Relaxed structures from a DFT study of these cases:
- solid In2(C4H10N2O2)(Me)4 (C4H10N2O2 has SMILES CN([O-])CCN(C)[O-]); molecular crystal, 4 formula units per primitive cell, hypothetical packing copied from the Ga analogue
- gaseous In2(C4H10N2O2)(Me)4 (C4H10N2O2 has SMILES CN([O-])CCN(C)[O-]); 4 formula units per primitive cell, hypothetical packing copied from the Ga analogue

They can include metastable forms, forms that only their symmetry keeps from distorting, and reference structures, such as a clean host or a free molecule. Many lattices were held, and may come from another functional.

The crystal (InC4H11NO), relaxed in rev-vdW-DF2 with the lattice free:
{"group": "Pbcn", "cell": {"a": 11.01, "b": 7.681, "c": 16.519}, "sites": [["C", "8d", 0.043, 0.127, 0.1338], ["C", "8d", 0.0613, 0.4551, 0.7722], ["C", "8d", 0.1417, 0.3556, 0.5565], ["C", "8d", 0.189, 0.3241, 0.8742], ["H", "8d", 0.0346, 0.1805, 0.0724], ["H", "8d", 0.0408, 0.1507, 0.3317], ["H", "8d", 0.0564, 0.443, 0.3191], ["H", "8d", 0.0894, 0.3564, 0.4997], ["H", "8d", 0.1201, 0.1882, 0.1654], ["H", "8d", 0.1314, 0.4827, 0.5866], ["H", "8d", 0.1375, 0.4903, 0.7318], ["H", "8d", 0.1492, 0.4016, 0.9237], ["H", "8d", 0.2211, 0.1989, 0.898], ["H", "8d", 0.2346, 0.1045, 0.3464], ["H", "8d", 0.2381, 0.3342, 0.5424], ["In", "8d", 0.0748, 0.1507, 0.6364], ["N", "8d", 0.0954, 0.2894, 0.8125], ["O", "8d", 0.1523, 0.1731, 0.7554]]}

A free molecule (8 C, 22 H, 2 In, 2 N and 2 O atoms), relaxed in rev-vdW-DF2:
36
pbc="F F F"
H 1.496 2.709 1.754
H 0.114 3.441 0.841
H 1.648 3.022 -0.002
H -2.753 -2.245 0.193
H -1.505 -2.926 1.315
H -1.346 -3.134 -0.466
H -1 1.737 1.977
H 0.281 0.563 2.388
H -1.661 -0.753 2.144
H -2.332 0.195 0.789
H -3.31 1.885 -1.59
H -2.422 3.427 -1.748
H -2.569 2.637 -0.153
H 0.809 0.345 -3.689
H 1.021 2.123 -3.651
H 1.899 1.08 -2.476
H 2.437 -1.562 2.943
H 1.867 -3.222 2.608
H 0.698 -1.946 3.05
H 2.809 -1.682 -1.914
H 2.312 -3.355 -1.511
H 1.119 -2.195 -2.198
O -1.117 -0.74 -1.101
O 1.604 0.56 0.346
C 0.952 2.728 0.793
C -1.679 -2.459 0.333
C -0.409 0.89 1.589
C -1.4 -0.221 1.214
C -2.445 2.459 -1.231
C 0.964 1.216 -3.037
C 1.626 -2.156 2.499
C 1.988 -2.307 -1.536
N 0.438 1.385 0.477
N -0.897 -1.215 0.236
In -0.634 1.3 -1.591
In 1.398 -1.582 0.408

A free molecule (8 C, 22 H, 2 In, 2 N and 2 O atoms), relaxed in rev-vdW-DF2:
36
pbc="F F F"
H 0.056 3.444 0.835
H 1.613 3.039 0.025
H 1.427 2.733 1.78
H -1.496 -2.939 1.297
H -1.305 -3.147 -0.481
H -2.734 -2.275 0.154
H -1.062 1.733 1.954
H 0.223 0.577 2.399
H -1.692 -0.769 2.121
H -2.354 0.169 0.754
H -3.285 1.887 -1.727
H -2.385 3.43 -1.772
H -2.625 2.576 -0.22
H 0.882 0.339 -3.665
H 1.078 2.119 -3.63
H 1.94 1.088 -2.432
H 2.446 -1.593 2.969
H 1.803 -3.226 2.634
H 0.692 -1.899 3.08
H 2.853 -1.647 -1.863
H 2.367 -3.326 -1.47
H 1.174 -2.178 -2.176
O -1.099 -0.75 -1.115
O 1.59 0.578 0.388
C 0.903 2.741 0.808
C -1.659 -2.476 0.311
C -0.454 0.892 1.584
C -1.424 -0.234 1.195
C -2.44 2.441 -1.296
C 1.016 1.213 -3.013
C 1.609 -2.15 2.526
C 2.033 -2.281 -1.499
N 0.411 1.391 0.488
N -0.893 -1.222 0.225
In -0.614 1.291 -1.603
In 1.402 -1.567 0.437
